Relaxed structures from a DFT study of these cases:
- an O vacancy with added S near the interface of amorphous Al2O3 on amorphous InGaZnO4
- an O vacancy near the interface of amorphous Al2O3 on amorphous InGaZnO4

They can include metastable forms and reference structures, such as a clean host or a free molecule. Learned potentials proposed many of the starting structures, and made any amorphous part.

A periodic cell (Al52Ga20In20O157SZn20, charge +1, net moment 1 μB), relaxed in r2SCAN:
270
Lattice="11 0 0 0 11 0 0 0 25.6374" pbc="T T T"
O 7.614 9.504 0.215
Ga 8.337 3.781 0.325
O 0.316 9.936 0.252
In 2.609 3.963 0.51
Zn 7.03 0.28 0.738
Zn 3.597 0.543 0.694
O 5.73 7.196 0.66
Ga 5.725 5.309 1.096
O 9.003 5.359 1.099
In 3.606 7.523 1.106
In 9.445 9.111 1.058
O 5.88 3.243 1.187
In 10.984 6.165 1.195
O 1.423 7.74 1.161
O 3.871 5.394 1.344
O 3.121 2.209 1.645
O 9.126 2.684 1.604
O 3.367 9.822 1.611
Zn 0.026 2.914 1.655
O 0.444 0.99 1.752
Zn 1.489 9.664 1.865
O 0.974 4.49 2.184
O 5.834 0.304 2.366
O 8.78 10.661 2.416
O 9.648 7.581 2.546
Ga 5.793 2.14 2.589
O 6.408 5.566 2.882
Zn 8.458 5.86 2.953
Ga 10.356 0.339 3.069
O 4.3 7.701 3.118
Ga 2.838 2.038 3.435
Zn 8.847 2.916 3.494
O 0.383 9.761 3.492
In 4.282 9.893 3.51
O 1.016 6.728 3.727
O 7.164 2.124 3.827
O 4.582 2.717 3.899
Zn 4.965 4.73 3.965
Ga 1.339 4.883 3.982
Ga 10.72 8.021 3.995
In 7.357 10.944 4.112
O 2.929 0.386 4.182
O 9.365 4.581 4.247
Zn 2.835 7.149 4.255
In 6.027 7.332 4.328
O 1.633 3.018 4.362
O 10.101 1.504 4.469
O 6.022 9.397 4.492
O 3.196 5.225 4.608
O 7.942 6.93 4.985
Zn 1.594 10.23 5.011
O 2.935 8.853 5.131
O 8.76 10.077 5.431
Ga 5.67 2.456 5.504
O 6.133 4.256 5.548
Zn 0.101 2.978 5.632
O 10.68 8.189 5.808
O 6.495 0.901 5.902
O 0.834 4.903 5.898
In 8.24 5.008 5.926
O 5.089 6.821 6.194
In 9.752 0.572 6.434
In 2.772 4.09 6.421
O 4.104 2.385 6.639
In 8.647 8.277 6.588
Zn 0.256 6.522 6.706
O 0.815 10.779 6.713
In 3.826 8.263 6.931
O 9.683 2.668 7.007
Zn 2.686 0.91 7.078
O 1.479 2.549 7.179
O 9.382 6.309 7.321
Zn 5.634 5.369 7.401
O 4.117 10.367 7.354
O 1.716 7.624 7.586
In 6.255 10.825 7.615
O 7.379 4.487 7.801
O 6.985 8.85 7.783
Ga 0.729 9.225 7.756
O 8.334 0.456 8.044
O 3.965 4.545 8.175
In 8.009 2.58 8.435
O 10.029 9.024 8.518
Ga 4.302 2.634 8.598
O 5.997 1.85 8.659
In 0.177 3.058 8.735
Zn 8.572 5.574 8.95
O 4.153 8.241 9.032
O 3.221 1.093 9.103
O 1.841 9.697 9.276
Ga 3.779 10.13 9.26
O 5.884 6.016 9.529
O 10.829 1.171 9.55
O 9.392 3.883 9.589
Zn 2.118 7.612 9.574
In 6.26 8.133 9.6
In 9.257 10.902 9.83
Zn 1.512 0.478 9.982
O 5.578 10.336 9.987
O 1.565 3.853 10.073
O 8.227 7.092 10.138
Ga 9.888 7.911 10.092
Ga 4.349 5.176 10.155
O 0.354 6.884 10.34
O 4.339 3.308 10.42
O 8.054 1.557 10.529
Zn 6.097 1.316 10.553
O 2.988 6.369 10.778
O 9.738 9.415 11.177
Ga 2.715 2.926 11.267
Zn 6.939 5.981 11.449
In 9.02 3.079 11.555
In 1.043 5.288 11.564
O 3.39 9.253 11.564
O 2.061 1.26 11.657
O 6.009 8.04 11.93
O 5.057 5.611 12.031
Ga 4.201 7.318 11.969
Zn 4.98 10.3 12.049
O 5.234 1.233 12.232
O 10.815 3.519 12.36
O 8.017 4.723 12.359
O 2.588 4.075 12.694
Ga 2.291 9.121 13.049
Ga 9.92 9.422 13.035
O 10.285 0.281 13.128
Ga 1.02 1.035 13.104
O 0.543 8.46 13.42
O 7.93 2.25 13.512
Zn 4.264 4.555 13.489
O 0.413 5.696 13.554
O 3.33 7.641 13.555
Ga 6.08 1.858 13.698
Ga 6.736 8.444 13.683
O 8.526 8.449 13.651
O 5.849 10.057 13.815
O 1.95 10.688 13.949
Al 7.715 4.119 13.997
O 5.905 3.671 14.09
Al 0.106 4.018 14.091
O 0.747 2.291 14.385
Al 0.644 7.069 14.586
In 9.568 1.486 14.741
O 9.428 3.763 14.901
O 7.503 5.617 15.014
O 5.261 1.264 15.331
O 4.19 5.728 15.287
O 5.839 7.649 15.264
Al 5.096 10.459 15.345
Al 3.748 7.562 15.358
O 3.593 9.455 15.355
O 2.048 6.832 15.607
O 10.338 7.208 15.736
Al 2.123 10.388 15.722
O 3.138 3.389 15.763
Al 5.873 5.732 15.847
O 9.572 10.339 15.755
O 0.795 4.293 15.87
S 8.009 10.942 15.898
Al 2.519 5.089 16.019
Al 8.74 6.48 16.013
Al 1.456 2.536 16.106
O 2.279 0.991 16.343
Al 4.667 2.714 16.358
O 0.792 9.447 16.412
O 10.618 1.981 16.624
O 8.328 8.127 16.571
Al 10.035 8.827 16.568
O 5.785 4.087 16.739
Al 9.769 3.586 16.775
O 5.607 9.741 16.882
Al 6.633 8.241 16.97
O 8.934 5.151 17.201
O 8.071 2.803 17.296
O 3.965 7.644 17.326
O 6.623 6.361 17.429
Al 7.271 4.363 17.66
O 2.52 5.233 17.803
O 2.894 10.217 17.815
Al 7.934 1.161 17.879
O 4.37 1.949 17.919
Al 4.295 9.253 17.952
O 1.62 2.636 18.067
Al 2.719 1.097 18.187
Al 1.209 9.592 18.155
Al 2.794 6.848 18.401
O 10.364 3.556 18.545
O 10.256 9.081 18.475
Al 10.947 1.814 18.629
O 6.534 0.531 18.696
Al 1.221 4.327 18.702
O 1.461 7.952 18.682
O 0.933 0.223 18.823
O 9.387 0.816 18.79
O 6.781 8.5 18.763
O 0.168 5.763 18.911
Al 7.252 6.791 19.187
Al 9.497 5.069 19.28
Al 10.767 7.428 19.343
O 7.531 4.754 19.368
O 9 6.859 19.38
Al 5.175 1.531 19.495
O 4.614 9.33 19.716
Al 9.542 10.292 19.661
O 3.405 0.937 19.923
Al 6.435 9.962 19.858
O 3.542 6.709 19.988
O 0.511 1.941 20.437
O 1.943 4.261 20.377
O 6.018 6.395 20.406
O 6.052 2.812 20.471
O 8.066 10.161 20.533
Al 1.032 0.227 20.729
Al 6.204 4.629 20.837
Al 4.913 7.759 20.822
O 5.623 0.361 20.91
O 2.127 9.787 20.85
O 9.831 4.724 20.991
Al 3.818 10.502 20.985
Al 3.013 5.479 21.125
O 0.155 7.493 21.058
O 10.527 10.343 21.069
Al 1.348 3.007 21.507
O 6.271 8.787 21.509
O 4.438 4.566 21.669
Al 1.724 8.199 21.814
Al 6.652 1.667 21.851
Al 0.115 5.793 21.883
O 3.653 8.261 22.043
O 1.881 6.3 22.196
Al 7.658 9.626 22.181
O 8.317 2.348 22.268
O 7.24 4.861 22.336
Al 8.918 4.202 22.431
O 1.043 0.504 22.532
O 2.743 2.465 22.518
O 0.505 3.998 22.667
O 3.917 10.949 22.787
Al 4.194 3.368 22.949
Al 10.666 10.258 22.887
O 7.043 0.113 23.033
O 9.133 9.091 23.011
O 9.832 5.949 23.136
O 5.659 2.4 23.15
Al 2.513 0.867 23.33
O 0.837 8.896 23.298
O 5.071 6.457 23.58
Al 6.623 5.778 23.734
Al 4.185 7.922 23.673
Al 9.32 7.475 23.797
Al 5.402 10.845 23.779
Al 8.75 1.733 23.896
O 10.051 0.547 24.191
O 9.362 3.553 24.218
O 7.617 7.191 24.208
O 5.394 9.138 24.275
Al 0.145 3.958 24.361
O 4.105 3.49 24.707
O 2.865 8.048 24.793
O 2.188 0.541 24.983
Al 5.757 2.65 25.05
Al 1.087 8.416 25.042
O 6.736 4.627 25.114
O 7.548 1.969 25.199
O 1.034 5.179 25.234
O 10.317 7.685 25.246
Al 6.595 8.242 25.227
O 5.244 0.826 25.259
O 0.637 2.596 25.358
Al 0.487 0.765 25.524

A periodic cell (Al52Ga20In20O157SZn20), relaxed in r2SCAN:
270
Lattice="11 0 0 0 11 0 0 0 25.6374" pbc="T T T"
O 7.604 9.498 0.248
Ga 8.3 3.75 0.343
O 0.296 9.937 0.268
In 2.577 3.952 0.52
Zn 6.952 0.264 0.686
Zn 3.587 0.535 0.692
O 5.725 7.191 0.675
Ga 5.707 5.304 1.107
O 8.992 5.32 1.107
In 3.591 7.511 1.096
O 1.406 7.731 1.148
In 9.436 9.104 1.096
O 5.892 3.227 1.203
In 10.969 6.15 1.18
O 3.852 5.388 1.333
O 3.112 2.202 1.632
O 9.07 2.645 1.633
O 3.384 9.791 1.577
Zn 10.969 2.893 1.668
O 0.418 0.979 1.778
Zn 1.509 9.659 1.852
O 0.94 4.457 2.177
O 5.82 0.278 2.323
O 9.676 7.526 2.54
O 8.834 10.572 2.546
Ga 5.832 2.094 2.591
O 6.412 5.54 2.888
Zn 8.47 5.795 2.97
Ga 10.41 0.293 3.149
O 4.34 7.688 3.098
Ga 2.877 1.999 3.423
Zn 8.864 2.819 3.546
O 0.443 9.708 3.498
In 4.35 9.868 3.459
O 1.103 6.688 3.687
O 7.169 2.032 3.87
O 4.619 2.658 3.895
Zn 5.008 4.669 3.999
Ga 1.354 4.84 3.965
Ga 10.791 7.952 3.959
O 2.952 0.323 4.106
O 1.657 2.964 4.345
O 9.346 4.514 4.253
Zn 2.916 7.096 4.282
In 6.072 7.309 4.309
In 7.47 10.904 4.25
O 6.096 9.377 4.447
O 10.1 1.434 4.548
O 3.215 5.157 4.565
O 7.968 6.877 5.003
Zn 1.663 10.171 5.008
O 3.018 8.817 5.125
Ga 5.721 2.362 5.521
Zn 0.103 2.861 5.626
O 6.166 4.177 5.553
O 8.841 10.075 5.618
O 10.709 8.068 5.75
O 0.824 4.827 5.86
O 6.613 0.861 6.026
In 8.27 4.957 5.954
O 5.087 6.762 6.119
In 2.772 3.966 6.335
O 4.114 2.255 6.556
In 8.727 8.205 6.625
Zn 0.297 6.455 6.701
O 0.905 10.688 6.713
In 9.834 0.469 6.758
In 3.93 8.258 6.925
Zn 2.741 0.828 7.108
O 1.474 2.463 7.146
O 9.696 2.584 7.06
Zn 5.612 5.296 7.37
O 9.424 6.215 7.357
O 4.152 10.329 7.404
O 1.799 7.552 7.55
O 6.992 8.755 7.737
O 7.425 4.391 7.786
Ga 0.847 9.157 7.783
In 6.333 10.79 7.766
O 3.931 4.438 8.024
O 8.396 0.362 8.355
O 10.122 8.864 8.372
In 8.035 2.522 8.514
Ga 4.326 2.65 8.519
O 6.01 1.882 8.636
In 0.219 3.036 8.729
Zn 8.537 5.469 8.996
O 4.18 8.192 9.024
O 3.27 1.137 9.094
O 10.892 1.031 9.293
O 5.888 5.951 9.289
O 1.889 9.665 9.295
Ga 3.821 10.063 9.349
Zn 2.242 7.464 9.517
In 6.306 8.004 9.539
O 9.458 3.811 9.64
Zn 1.581 0.488 9.933
Ga 9.955 7.859 9.932
O 5.636 10.395 9.875
O 1.614 3.877 10.014
O 8.308 7.009 10.152
In 9.338 0.171 10.347
O 0.442 6.865 10.3
O 4.474 3.323 10.407
Ga 4.638 5.188 10.357
Zn 5.961 1.394 10.55
O 7.924 1.714 10.63
O 3.143 6.327 10.813
O 9.732 9.297 11.122
Ga 2.796 2.971 11.166
O 3.464 9.375 11.514
O 2.134 1.326 11.58
In 1.128 5.299 11.58
O 5.97 8.216 11.643
In 9.114 3.054 11.675
Zn 7.364 6.395 11.946
Ga 4.291 7.405 11.936
Zn 5.326 10.09 12.049
O 5.316 5.752 12.091
O 10.119 0.944 12.342
O 5.32 1.026 12.288
O 10.954 3.588 12.334
O 8.056 4.662 12.445
O 2.719 4.111 12.602
Ga 0.883 1.231 12.868
Ga 9.852 8.816 12.881
Ga 2.295 9.197 12.938
O 8.316 7.722 13.186
O 0.64 8.253 13.196
Zn 4.341 4.627 13.447
O 3.368 7.719 13.496
O 0.431 5.661 13.565
Ga 6.055 1.807 13.737
O 7.899 2.182 13.698
O 1.64 10.717 13.78
O 6.069 9.949 14.004
O 5.866 3.62 14.076
Al 0.02 4.011 14.112
Al 7.682 4.056 14.062
Ga 7.042 8.434 14.276
O 9.65 9.909 14.283
O 0.552 2.209 14.386
Al 0.649 7.053 14.541
In 9.518 1.118 14.605
O 9.373 3.891 14.916
O 7.365 5.588 15.029
O 4.103 5.716 15.239
O 3.475 9.563 15.245
O 5.147 1.26 15.312
Al 3.695 7.601 15.309
O 5.66 7.607 15.356
Al 5.053 10.477 15.365
O 10.213 7.348 15.532
O 2.009 6.883 15.598
Al 1.954 10.486 15.553
O 3.07 3.383 15.751
O 0.772 4.303 15.822
Al 5.759 5.731 15.884
Al 8.719 6.423 15.884
Al 9.78 9.159 15.912
Al 2.475 5.083 15.983
O 8.034 8.146 16.044
Al 1.353 2.541 16.109
O 2.208 1.016 16.295
Al 4.588 2.707 16.349
O 0.509 9.695 16.291
S 8.198 10.922 16.276
O 10.579 2.003 16.667
Al 9.669 3.56 16.749
O 5.696 4.106 16.769
O 5.491 9.742 16.909
Al 6.486 8.22 17.016
O 8.895 5.209 17.18
O 8.002 2.869 17.325
O 3.888 7.679 17.304
O 6.571 6.378 17.463
Al 7.209 4.429 17.664
O 2.461 5.265 17.766
O 2.724 10.223 17.777
O 4.296 1.932 17.906
Al 4.131 9.298 17.941
Al 7.909 1.252 17.994
O 1.585 2.67 18.069
Al 0.958 9.657 18.051
Al 2.625 1.091 18.164
Al 2.68 6.895 18.354
O 10.332 3.629 18.525
O 1.361 8.02 18.547
Al 10.899 1.881 18.648
O 10.2 9.186 18.608
O 6.476 0.58 18.734
Al 1.177 4.365 18.688
O 6.814 8.531 18.744
O 0.855 0.28 18.827
O 0.155 5.827 18.94
O 9.324 1 18.991
Al 7.221 6.811 19.212
Al 9.486 5.121 19.262
Al 10.706 7.527 19.308
O 7.485 4.799 19.378
O 8.962 6.889 19.358
Al 5.096 1.554 19.492
O 4.571 9.359 19.685
Al 9.498 10.394 19.709
Al 6.394 10.005 19.833
O 3.337 0.945 19.914
O 3.45 6.768 19.949
O 1.917 4.296 20.367
O 5.949 6.427 20.396
O 0.502 1.988 20.456
O 5.989 2.842 20.468
O 8.005 10.212 20.549
Al 0.99 0.263 20.737
Al 6.158 4.659 20.833
Al 4.849 7.798 20.787
O 5.549 0.387 20.926
O 2.084 9.813 20.879
O 9.79 4.759 20.98
O 0.123 7.536 21.037
Al 3.768 10.531 20.983
Al 2.967 5.529 21.102
O 10.469 10.424 21.129
Al 1.338 3.049 21.509
O 6.22 8.809 21.491
O 4.391 4.616 21.668
Al 6.604 1.69 21.841
Al 1.675 8.229 21.809
Al 0.071 5.835 21.852
O 3.62 8.262 22.04
O 1.836 6.328 22.191
Al 7.612 9.644 22.173
O 8.276 2.37 22.264
O 7.206 4.888 22.331
Al 8.888 4.224 22.42
O 2.723 2.498 22.532
O 1.018 0.536 22.558
O 0.466 4.02 22.663
O 3.871 10.957 22.798
Al 10.633 10.291 22.909
O 6.999 0.131 23.033
Al 4.166 3.415 22.954
O 9.081 9.11 23.023
O 5.633 2.445 23.146
O 9.8 5.978 23.124
Al 2.485 0.898 23.345
O 0.792 8.911 23.309
O 5.042 6.457 23.621
Al 6.597 5.783 23.746
Al 4.161 7.926 23.667
Al 9.291 7.497 23.799
Al 5.363 10.844 23.762
Al 8.722 1.749 23.885
O 10.015 0.56 24.215
O 9.33 3.564 24.218
O 7.595 7.191 24.222
O 5.379 9.141 24.279
Al 0.114 3.959 24.356
O 4.081 3.505 24.718
O 2.841 8.057 24.786
O 2.161 0.559 25
Al 5.733 2.669 25.044
Al 1.061 8.419 25.041
O 6.705 4.62 25.12
O 5.215 0.837 25.233
O 7.52 1.971 25.191
O 1.017 5.173 25.228
Al 6.578 8.244 25.238
O 10.286 7.691 25.256
O 0.591 2.599 25.373
Al 0.459 0.766 25.542

A periodic cell (Al52Ga20In20O157SZn20, charge +2), relaxed in HSE06:
270
Lattice="11 0 0 0 11 0 0 0 25.6374" pbc="T T T"
O 7.593 9.477 0.221
O 0.274 9.919 0.242
Ga 8.331 3.763 0.296
In 2.613 3.961 0.491
O 5.707 7.203 0.644
Zn 6.949 0.242 0.678
Zn 3.558 0.547 0.66
In 9.418 9.087 1.045
Ga 5.708 5.318 1.071
O 9.009 5.339 1.068
In 10.976 6.144 1.143
In 3.593 7.523 1.077
O 1.408 7.721 1.137
O 5.856 3.236 1.176
O 3.856 5.399 1.322
O 3.08 2.211 1.633
O 9.11 2.692 1.604
Zn 0.017 2.902 1.611
O 3.345 9.828 1.604
O 0.416 0.971 1.73
Zn 1.467 9.657 1.828
O 0.941 4.49 2.187
O 5.826 0.3 2.35
O 9.647 7.557 2.524
O 8.79 10.6 2.459
Ga 5.802 2.127 2.57
O 6.386 5.587 2.867
Zn 8.445 5.832 2.9
Ga 10.354 0.322 3.058
O 4.29 7.711 3.093
Ga 2.837 2.028 3.423
Zn 8.836 2.893 3.49
O 0.388 9.746 3.48
In 4.271 9.899 3.477
O 1.029 6.723 3.742
O 7.154 2.094 3.822
O 4.585 2.697 3.879
Zn 4.962 4.71 3.942
Ga 1.353 4.88 3.967
Ga 10.725 8.006 3.956
In 7.351 10.932 4.101
O 2.927 0.379 4.174
O 9.286 4.577 4.249
Zn 2.845 7.144 4.24
In 6.002 7.35 4.304
O 1.653 3.019 4.367
O 10.112 1.482 4.471
O 6.004 9.409 4.454
O 3.2 5.213 4.607
O 7.886 6.96 5.005
Zn 1.595 10.204 4.992
O 2.946 8.844 5.131
Ga 5.663 2.442 5.486
O 6.112 4.244 5.535
O 8.716 10.094 5.474
Zn 0.111 2.97 5.633
O 10.636 8.179 5.762
O 6.512 0.911 5.912
O 0.836 4.896 5.887
In 8.184 5.049 5.898
O 5.082 6.836 6.177
In 9.751 0.559 6.432
In 2.769 4.066 6.395
O 4.106 2.371 6.629
In 8.637 8.277 6.572
Zn 0.241 6.532 6.658
O 0.809 10.763 6.696
In 3.823 8.266 6.917
O 9.713 2.614 7.025
Zn 2.696 0.913 7.074
O 1.485 2.555 7.187
O 9.361 6.316 7.291
O 4.151 10.359 7.334
Zn 5.61 5.361 7.386
O 1.699 7.644 7.57
In 6.28 10.822 7.602
O 7.385 4.468 7.763
O 7.007 8.861 7.798
Ga 0.739 9.243 7.777
O 8.347 0.454 8.061
O 3.952 4.526 8.137
In 8.017 2.575 8.416
O 10.046 9.034 8.524
Ga 4.31 2.633 8.588
O 6.012 1.858 8.661
In 0.177 3.025 8.74
Zn 8.572 5.564 8.92
O 4.159 8.244 9.002
O 3.244 1.076 9.083
Ga 3.806 10.128 9.222
O 1.872 9.7 9.268
O 10.876 1.129 9.509
O 5.865 6.015 9.492
O 9.384 3.86 9.565
Zn 2.106 7.609 9.561
In 6.246 8.114 9.578
In 9.288 10.921 9.832
Zn 1.557 0.469 10.009
O 5.59 10.315 9.966
O 1.515 3.866 10.074
O 8.221 7.086 10.104
Ga 9.872 7.923 10.092
Ga 4.346 5.182 10.158
O 0.335 6.897 10.345
O 4.29 3.319 10.393
Zn 6.138 1.282 10.54
O 8.091 1.561 10.521
O 2.986 6.378 10.755
O 9.697 9.428 11.167
Ga 2.677 2.956 11.262
Zn 6.928 6.02 11.475
In 9.002 3.104 11.555
In 1.018 5.305 11.571
O 3.388 9.24 11.589
O 2.045 1.288 11.671
O 6.013 8.01 11.912
O 5.038 5.61 12.002
Ga 4.188 7.321 11.962
Zn 4.955 10.31 12.056
O 5.272 1.225 12.21
O 7.993 4.728 12.348
O 10.785 3.553 12.351
O 2.572 4.113 12.67
Ga 9.914 9.424 13.035
O 10.293 0.275 13.137
Ga 1.03 1.017 13.132
Ga 2.297 9.103 13.087
O 0.536 8.458 13.416
O 7.925 2.26 13.492
Zn 4.25 4.573 13.489
O 0.393 5.706 13.549
O 3.331 7.619 13.555
O 8.511 8.454 13.616
Ga 6.076 1.865 13.693
Ga 6.728 8.441 13.685
O 5.834 10.042 13.805
Al 7.704 4.121 13.99
O 1.957 10.676 13.964
O 5.897 3.674 14.069
Al 0.088 4.027 14.09
O 0.73 2.3 14.37
Al 0.623 7.068 14.595
In 9.555 1.498 14.73
O 9.412 3.758 14.895
O 7.493 5.613 15.009
O 5.252 1.259 15.309
O 4.181 5.72 15.284
O 5.832 7.639 15.251
O 3.59 9.443 15.341
Al 5.093 10.45 15.338
Al 3.741 7.549 15.361
O 2.038 6.824 15.596
O 10.31 7.207 15.734
O 9.536 10.324 15.747
O 3.126 3.388 15.753
Al 5.864 5.716 15.841
Al 2.127 10.377 15.752
O 0.787 4.294 15.852
S 8.008 10.957 15.877
Al 2.503 5.084 16.015
Al 8.713 6.476 16.028
Al 1.438 2.539 16.099
O 2.262 0.995 16.332
Al 4.649 2.705 16.351
O 0.772 9.441 16.404
O 10.603 1.981 16.606
O 8.303 8.128 16.565
Al 10.013 8.824 16.564
O 5.777 4.072 16.725
Al 9.747 3.573 16.774
O 5.598 9.731 16.872
Al 6.609 8.223 16.966
O 8.917 5.138 17.198
O 8.057 2.795 17.293
O 3.952 7.635 17.317
O 6.614 6.346 17.414
Al 7.256 4.353 17.654
O 2.497 5.23 17.795
O 2.872 10.205 17.774
Al 7.923 1.156 17.875
O 4.356 1.937 17.906
Al 4.279 9.247 17.936
O 1.603 2.633 18.054
Al 1.185 9.58 18.146
Al 2.701 1.094 18.173
Al 2.777 6.843 18.392
O 10.352 3.549 18.534
O 10.243 9.072 18.465
Al 10.938 1.808 18.617
O 6.523 0.525 18.688
Al 1.202 4.321 18.695
O 1.445 7.944 18.676
O 0.924 0.214 18.809
O 9.38 0.806 18.771
O 6.742 8.477 18.756
O 0.151 5.754 18.911
Al 7.234 6.774 19.181
Al 9.48 5.064 19.268
Al 10.749 7.418 19.334
O 7.507 4.75 19.359
O 8.982 6.849 19.36
Al 5.159 1.519 19.482
Al 9.528 10.285 19.644
O 4.589 9.33 19.699
Al 6.414 9.952 19.845
O 3.394 0.922 19.899
O 3.531 6.699 19.973
O 0.505 1.93 20.42
O 1.932 4.253 20.366
O 6.003 6.387 20.406
O 6.025 2.809 20.461
O 8.05 10.144 20.507
Al 1.012 0.216 20.714
Al 6.183 4.624 20.834
Al 4.897 7.755 20.801
O 2.108 9.78 20.84
O 5.607 0.357 20.899
O 9.806 4.72 20.979
O 0.132 7.486 21.048
Al 3.796 10.494 20.964
Al 2.997 5.475 21.113
O 10.507 10.335 21.052
Al 1.335 3 21.489
O 6.247 8.794 21.488
O 4.417 4.563 21.672
Al 6.632 1.668 21.83
Al 1.702 8.189 21.796
Al 0.094 5.783 21.861
O 3.634 8.248 22.023
O 1.858 6.294 22.174
Al 7.641 9.624 22.156
O 8.292 2.348 22.252
O 7.218 4.851 22.334
Al 8.898 4.199 22.419
O 1.013 0.494 22.515
O 2.719 2.453 22.512
O 0.485 3.988 22.644
O 3.891 10.943 22.764
Al 4.173 3.349 22.934
Al 10.642 10.245 22.865
O 7.036 0.113 23.015
O 9.109 9.081 22.991
O 5.634 2.377 23.139
O 9.818 5.938 23.122
Al 2.482 0.85 23.308
O 0.813 8.886 23.283
O 5.066 6.476 23.593
Al 6.607 5.775 23.725
Al 4.17 7.933 23.654
Al 5.383 10.856 23.736
Al 9.308 7.467 23.774
Al 8.719 1.717 23.87
O 10.02 0.532 24.17
O 9.344 3.54 24.202
O 7.609 7.182 24.195
Al 0.13 3.929 24.334
O 5.383 9.151 24.251
O 4.093 3.48 24.692
O 2.852 8.058 24.782
O 2.151 0.517 24.959
Al 5.741 2.646 25.035
Al 1.067 8.412 25.021
O 6.719 4.63 25.116
O 5.222 0.816 25.236
O 7.527 1.968 25.183
O 1.031 5.129 25.226
O 10.301 7.673 25.229
Al 6.572 8.231 25.192
O 0.602 2.567 25.333
Al 0.45 0.745 25.494
